Relaxed structures: Pnma SrCaGe(001) on P-1 HfZrO4(001) [baddeleyite (001)]

2 cells of SrCaGe(001) on 3 of HfZrO4(001), with [010] along [100]; the film is strained by +4.0% and −3.7% in the plane and −0.3% along its normal. The learned potential PET-MAD placed the film on the substrate, for up to three pairs of terminations. DFT then relaxed up to 6 Å on each side of the interface, with the rest of the substrate held and the rest of the film rigid, and the same atoms of each slab alone.

The interface (20 Ca, 20 Ge, 24 Hf, 96 O, 20 Sr and 24 Zr atoms), relaxed in r2SCAN+rVV10:
204
Lattice="5.1182 0 0 0.0374 15.5807 0 0 0 57.6" pbc="T T F"
O 2.811 3.72 7.212
O 2.823 8.914 7.212
O 2.836 14.107 7.212
O 5.106 1.075 7.554
O 5.119 6.268 7.554
O 5.131 11.462 7.554
Zr 1.569 5.01 8.108
Zr 1.582 10.203 8.108
Zr 1.594 15.397 8.108
Hf 3.939 2.48 8.389
Hf 3.952 7.673 8.389
Hf 3.964 12.867 8.389
O 0.357 3.677 8.87
O 0.369 8.871 8.87
O 0.382 14.064 8.87
O 2.361 1.356 9.277
O 2.374 6.55 9.277
O 2.386 11.743 9.277
O 2.75 3.999 9.782
O 2.763 9.192 9.782
O 2.775 14.386 9.782
O 4.689 1.725 10.318
O 4.702 6.919 10.318
O 4.714 12.112 10.318
Hf 1.266 2.856 10.693
Hf 1.278 8.049 10.693
Hf 1.291 13.243 10.693
Zr 3.507 0.26 11.074
Zr 3.519 5.453 11.074
Zr 3.532 10.647 11.074
O 0.067 4.308 11.438
O 0.08 9.502 11.438
O 0.092 14.695 11.438
O 1.918 1.36 12.034
O 1.931 6.553 12.034
O 1.943 11.747 12.034
O 2.393 3.861 12.344
O 2.406 9.055 12.344
O 2.418 14.248 12.344
O 4.216 0.894 13.03
O 4.229 6.088 13.03
O 4.241 11.281 13.03
Zr 0.838 4.999 13.305
Zr 0.851 10.193 13.305
Zr 0.863 15.386 13.305
Hf 3.048 2.41 13.733
Hf 3.06 7.604 13.733
Hf 3.073 12.798 13.733
O 4.775 3.48 14.01
O 4.788 8.674 14.01
O 4.8 13.867 14.01
O 1.483 1.296 14.713
O 1.496 6.489 14.713
O 1.508 11.683 14.713
O 1.979 3.943 14.929
O 1.992 9.136 14.929
O 2.004 14.33 14.929
O 3.805 1.758 15.633
O 3.818 6.952 15.633
O 3.83 12.145 15.633
Hf 0.415 2.828 15.91
Hf 0.427 8.021 15.91
Hf 0.44 13.215 15.91
Zr 2.624 0.239 16.338
Zr 2.637 5.433 16.338
Zr 2.649 10.626 16.338
O 4.364 4.344 16.613
O 4.377 9.538 16.613
O 4.389 14.731 16.613
O 1.045 1.368 17.325
O 1.057 6.561 17.325
O 1.069 11.755 17.325
O 1.555 3.859 17.541
O 1.568 9.053 17.541
O 1.58 14.246 17.541
O 3.354 0.883 18.253
O 3.366 6.077 18.253
O 3.379 11.27 18.253
Zr 5.094 4.988 18.529
Zr 5.106 10.182 18.529
Zr 5.119 15.375 18.529
Hf 2.185 2.399 18.957
Hf 2.198 7.593 18.957
Hf 2.21 12.786 18.957
O 3.913 3.469 19.234
O 3.925 8.663 19.234
O 3.938 13.856 19.234
O 0.621 1.284 19.937
O 0.633 6.478 19.937
O 0.646 11.672 19.937
O 1.117 3.932 20.153
O 1.129 9.125 20.153
O 1.142 14.319 20.153
O 2.943 1.747 20.857
O 2.955 6.941 20.857
O 2.968 12.134 20.857
Hf 4.67 2.817 21.134
Hf 4.683 8.01 21.134
Hf 4.695 13.204 21.134
Zr 1.762 0.228 21.562
Zr 1.774 5.421 21.562
Zr 1.787 10.615 21.562
O 3.502 4.333 21.837
O 3.514 9.526 21.837
O 3.527 14.72 21.837
O 0.186 1.35 22.54
O 0.219 6.547 22.527
O 0.208 11.745 22.548
O 0.699 3.861 22.813
O 0.692 9.048 22.774
O 0.716 14.227 22.76
O 2.585 6.145 23.41
O 2.475 0.832 23.491
O 2.549 11.305 23.48
Zr 4.234 4.958 23.781
Zr 4.245 10.194 23.789
Zr 4.234 15.347 23.77
Hf 1.359 12.822 24.125
Hf 1.327 2.375 24.207
Hf 1.317 7.517 24.173
O 3.082 3.422 24.41
O 3.133 13.755 24.481
O 2.794 8.943 24.727
O 4.898 1.212 25.119
O 4.936 6.405 25.086
O 0.09 11.584 25.184
O 0.144 8.968 25.306
O 0.362 14.292 25.396
O 0.298 3.885 25.544
O 2.255 6.68 25.986
O 2.1 1.713 26.066
Hf 3.829 2.693 26.314
Hf 3.824 7.868 26.384
Zr 1.368 10.229 26.445
O 2.63 11.814 26.516
Hf 3.885 13.357 26.496
Zr 0.971 0.155 26.79
Zr 1.07 5.366 26.948
O 2.83 14.912 26.916
O 2.837 4.211 27.178
O 2.676 9.039 27.529
O 5.129 7.077 27.585
O 4.873 1.719 27.766
O 0.295 10.101 28.001
Ge 0.3 13.679 28.873
Sr 3.429 10.959 28.951
Ca 0.95 8.291 29.27
Sr 3.223 3.634 29.453
Ca 0.253 1.108 29.917
Ge 0.761 5.256 29.873
Ca 2.884 14.247 30.491
Ca 3.26 6.417 31.304
Ge 3.132 9.331 31.538
Ge 2.904 1.358 31.606
Sr 0.574 11.466 32.131
Sr 0.665 3.715 32.499
Sr 0.638 7.695 33.393
Sr 0.551 15.315 33.436
Ge 3.141 5.426 34.209
Ge 3.16 13.217 34.209
Ca 3.133 2.391 34.41
Ca 3.152 10.181 34.41
Ca 0.579 4.779 35.818
Ca 0.598 12.569 35.818
Ge 0.572 1.739 36.02
Ge 0.59 9.529 36.02
Sr 3.144 7.36 36.768
Sr 3.163 15.15 36.768
Sr 3.13 3.467 38.002
Sr 3.149 11.257 38.002
Ge 0.578 5.636 38.753
Ge 0.597 13.427 38.753
Ca 0.568 0.881 38.951
Ca 0.586 8.672 38.951
Ca 3.14 6.285 40.366
Ca 3.159 14.075 40.366
Ge 3.129 1.534 40.563
Ge 3.147 9.325 40.563
Sr 0.575 3.703 41.319
Sr 0.593 11.493 41.319
Sr 0.589 7.598 42.546
Sr 0.608 15.388 42.546
Ge 3.141 5.426 43.299
Ge 3.16 13.217 43.299
Ca 3.133 2.391 43.5
Ca 3.152 10.181 43.5
Ca 0.579 4.779 44.908
Ca 0.598 12.569 44.908
Ge 0.572 1.739 45.109
Ge 0.59 9.529 45.109
Sr 3.143 7.398 45.868
Sr 3.161 15.188 45.868
Sr 3.133 3.52 47.084
Sr 3.152 11.31 47.084
Ge 0.581 5.573 47.944
Ge 0.6 13.364 47.944
Ca 0.568 0.804 48.038
Ca 0.586 8.594 48.038
Ge 3.133 1.618 49.492
Ca 3.143 6.499 49.531
Ge 3.151 9.408 49.492
Ca 3.162 14.289 49.531
Sr 0.576 3.301 50.352
Sr 0.595 11.091 50.352

The strained slab of Pnma SrCaGe(001) alone (20 Ca, 20 Ge and 20 Sr atoms), relaxed in r2SCAN+rVV10:
60
Lattice="5.1182 0 0 0.0374 15.5807 0 0 0 34.56" pbc="T T F"
Sr 3.154 3.868 6.591
Sr 3.177 11.67 6.585
Ca 0.586 0.673 7.405
Ge 0.597 5.546 7.449
Ca 0.602 8.453 7.401
Ge 0.617 13.346 7.448
Ca 3.162 6.359 8.91
Ca 3.18 14.152 8.909
Ge 3.15 1.595 8.998
Ge 3.168 9.383 8.992
Sr 0.616 11.429 9.84
Sr 0.597 3.64 9.851
Sr 0.605 7.564 11.072
Sr 0.624 15.351 11.074
Ge 3.159 5.433 11.833
Ge 3.178 13.223 11.833
Ca 3.151 2.397 12.034
Ca 3.169 10.188 12.034
Ca 0.596 4.785 13.442
Ca 0.615 12.576 13.442
Ge 0.589 1.746 13.643
Ge 0.608 9.536 13.643
Sr 3.162 7.366 14.392
Sr 3.18 15.156 14.392
Sr 3.148 3.473 15.625
Sr 3.167 11.264 15.625
Ge 0.595 5.643 16.376
Ge 0.614 13.433 16.376
Ca 0.585 0.888 16.575
Ca 0.604 8.678 16.575
Ca 3.158 6.291 17.989
Ca 3.177 14.081 17.989
Ge 3.146 1.541 18.187
Ge 3.165 9.331 18.187
Sr 0.592 3.709 18.942
Sr 0.611 11.499 18.942
Sr 0.606 7.604 20.169
Sr 0.625 15.394 20.169
Ge 3.159 5.433 20.923
Ge 3.178 13.223 20.923
Ca 3.151 2.397 21.124
Ca 3.169 10.188 21.124
Ca 0.596 4.785 22.532
Ca 0.615 12.576 22.532
Ge 0.589 1.746 22.733
Ge 0.608 9.536 22.733
Sr 3.16 7.404 23.492
Sr 3.179 15.194 23.492
Sr 3.151 3.526 24.707
Sr 3.169 11.316 24.707
Ge 0.599 5.58 25.567
Ge 0.618 13.37 25.567
Ca 0.585 0.81 25.662
Ca 0.604 8.601 25.662
Ge 3.15 1.624 27.115
Ge 3.169 9.414 27.115
Ca 3.161 6.505 27.155
Ca 3.18 14.295 27.155
Sr 0.594 3.308 27.975
Sr 0.612 11.098 27.975

The interface (20 Ca, 20 Ge, 24 Hf, 96 O, 20 Sr and 24 Zr atoms), relaxed in r2SCAN+rVV10:
204
Lattice="5.1182 0 0 0.0374 15.5807 0 0 0 57.6" pbc="T T F"
O 3.239 4.133 7.163
O 3.251 9.326 7.163
O 3.264 14.52 7.163
O 0.469 1.612 7.483
O 0.481 6.806 7.483
O 0.494 11.999 7.483
Hf 2.005 2.866 8.087
Hf 2.018 8.06 8.087
Hf 2.03 13.253 8.087
Zr 4.379 0.219 8.291
Zr 4.391 5.413 8.291
Zr 4.404 10.606 8.291
O 0.769 4.178 8.827
O 0.782 9.371 8.827
O 0.794 14.565 8.827
O 2.803 1.336 9.223
O 2.816 6.529 9.223
O 2.828 11.723 9.223
O 3.156 3.843 9.745
O 3.169 9.036 9.745
O 3.181 14.23 9.745
O 5.11 0.973 10.262
O 5.123 6.166 10.262
O 5.135 11.36 10.262
Zr 1.675 5.004 10.656
Zr 1.688 10.198 10.656
Zr 1.7 15.391 10.656
Hf 3.931 2.415 11.039
Hf 3.944 7.608 11.039
Hf 3.956 12.802 11.039
O 0.477 3.546 11.403
O 0.489 8.74 11.403
O 0.502 13.933 11.403
O 2.355 1.329 11.989
O 2.368 6.522 11.989
O 2.38 11.716 11.989
O 2.816 3.974 12.306
O 2.829 9.168 12.306
O 2.841 14.361 12.306
O 4.668 1.769 12.977
O 4.68 6.963 12.977
O 4.693 12.156 12.977
Hf 1.277 2.839 13.254
Hf 1.29 8.033 13.254
Hf 1.302 13.226 13.254
Zr 3.487 0.25 13.682
Zr 3.499 5.444 13.682
Zr 3.512 10.637 13.682
O 0.108 4.355 13.957
O 0.121 9.549 13.957
O 0.133 14.742 13.957
O 1.907 1.379 14.67
O 1.92 6.572 14.67
O 1.932 11.766 14.67
O 2.418 3.871 14.886
O 2.43 9.064 14.886
O 2.443 14.258 14.886
O 4.216 0.894 15.598
O 4.229 6.088 15.598
O 4.241 11.281 15.598
Zr 0.838 4.999 15.873
Zr 0.851 10.193 15.873
Zr 0.863 15.386 15.873
Hf 3.048 2.41 16.301
Hf 3.06 7.604 16.301
Hf 3.073 12.798 16.301
O 4.775 3.48 16.578
O 4.788 8.674 16.578
O 4.8 13.867 16.578
O 1.483 1.296 17.282
O 1.496 6.489 17.282
O 1.508 11.683 17.282
O 1.979 3.943 17.498
O 1.992 9.136 17.498
O 2.004 14.33 17.498
O 3.805 1.758 18.201
O 3.818 6.952 18.201
O 3.83 12.145 18.201
Hf 0.415 2.828 18.478
Hf 0.427 8.021 18.478
Hf 0.44 13.215 18.478
Zr 2.624 0.239 18.906
Zr 2.637 5.433 18.906
Zr 2.649 10.626 18.906
O 4.364 4.344 19.181
O 4.377 9.538 19.181
O 4.389 14.731 19.181
O 1.045 1.368 19.894
O 1.057 6.561 19.894
O 1.069 11.755 19.894
O 1.555 3.859 20.11
O 1.568 9.053 20.11
O 1.58 14.246 20.11
O 3.354 0.883 20.822
O 3.366 6.077 20.822
O 3.379 11.27 20.822
Zr 5.094 4.988 21.097
Zr 5.106 10.182 21.097
Zr 5.119 15.375 21.097
Hf 2.185 2.399 21.525
Hf 2.198 7.593 21.525
Hf 2.21 12.786 21.525
O 3.913 3.469 21.802
O 3.925 8.663 21.802
O 3.938 13.856 21.802
O 0.636 1.294 22.437
O 0.639 6.478 22.502
O 0.646 11.66 22.525
O 1.124 14.316 22.703
O 1.104 3.938 22.819
O 1.133 9.128 22.767
O 2.97 1.732 23.362
O 2.962 6.908 23.429
O 2.968 12.107 23.443
Hf 4.645 2.831 23.735
Hf 4.675 8.005 23.729
Hf 4.7 13.174 23.71
Zr 1.74 0.276 24.037
Zr 1.778 5.441 24.19
Zr 1.792 10.614 24.193
O 3.447 14.645 24.343
O 3.457 4.269 24.518
O 3.537 9.533 24.453
O 0.183 1.32 24.911
O 0.217 6.55 25.101
O 0.288 11.766 25.2
O 0.743 14.319 25.289
O 0.729 9.047 25.426
O 0.624 3.753 25.678
O 2.573 1.091 25.937
O 2.571 6.133 26.066
O 2.667 11.315 26.144
Zr 4.257 15.492 26.131
Zr 4.223 10.086 26.435
Zr 4.161 4.911 26.452
Hf 1.661 13.035 26.588
Hf 1.36 7.585 26.733
O 3.243 8.476 26.947
Hf 1.456 2.303 27.014
O 3.197 14.133 27.169
O 0.033 0.936 27.5
O 2.894 3.765 27.467
O 0.232 6.056 27.716
O 0.614 13.244 28.135
Sr 3.865 7.46 29.104
Ge 1.029 9.378 29.104
Sr 4.13 15.071 29.313
Ca 1.486 4.725 29.453
Ge 1.399 1.813 29.924
Ca 1.156 12.252 29.973
Ca 3.959 2.654 31.187
Ca 3.746 10.134 31.273
Ge 3.78 5.597 31.541
Ge 3.741 13.018 31.671
Sr 1.214 7.543 32.236
Sr 1.408 15.487 32.348
Sr 1.347 3.777 33.401
Sr 1.266 11.576 33.598
Ge 3.834 1.604 34.253
Ge 3.852 9.394 34.253
Ca 3.844 6.359 34.454
Ca 3.863 14.149 34.454
Ca 1.271 0.956 35.862
Ca 1.29 8.747 35.862
Ge 1.283 5.707 36.064
Ge 1.302 13.497 36.064
Sr 3.836 3.537 36.812
Sr 3.855 11.327 36.812
Sr 3.841 7.435 38.045
Sr 3.86 15.225 38.045
Ge 1.27 1.814 38.797
Ge 1.289 9.604 38.797
Ca 1.279 4.849 38.995
Ca 1.297 12.639 38.995
Ca 3.833 2.462 40.41
Ca 3.851 10.252 40.41
Ge 3.84 5.502 40.607
Ge 3.858 13.293 40.607
Sr 1.286 7.67 41.362
Sr 1.305 15.461 41.362
Sr 1.281 3.775 42.59
Sr 1.3 11.565 42.59
Ge 3.834 1.604 43.343
Ge 3.852 9.394 43.343
Ca 3.844 6.359 43.544
Ca 3.863 14.149 43.544
Ca 1.271 0.956 44.952
Ca 1.29 8.747 44.952
Ge 1.283 5.707 45.153
Ge 1.302 13.497 45.153
Sr 3.835 3.575 45.912
Sr 3.854 11.365 45.912
Sr 3.844 7.487 47.127
Sr 3.863 15.278 47.127
Ge 1.274 1.751 47.987
Ge 1.292 9.541 47.987
Ca 1.279 4.772 48.082
Ca 1.297 12.562 48.082
Ge 3.844 5.585 49.536
Ge 3.863 13.376 49.536
Ca 3.836 2.676 49.575
Ca 3.854 10.466 49.575
Sr 1.287 7.269 50.395
Sr 1.306 15.059 50.395
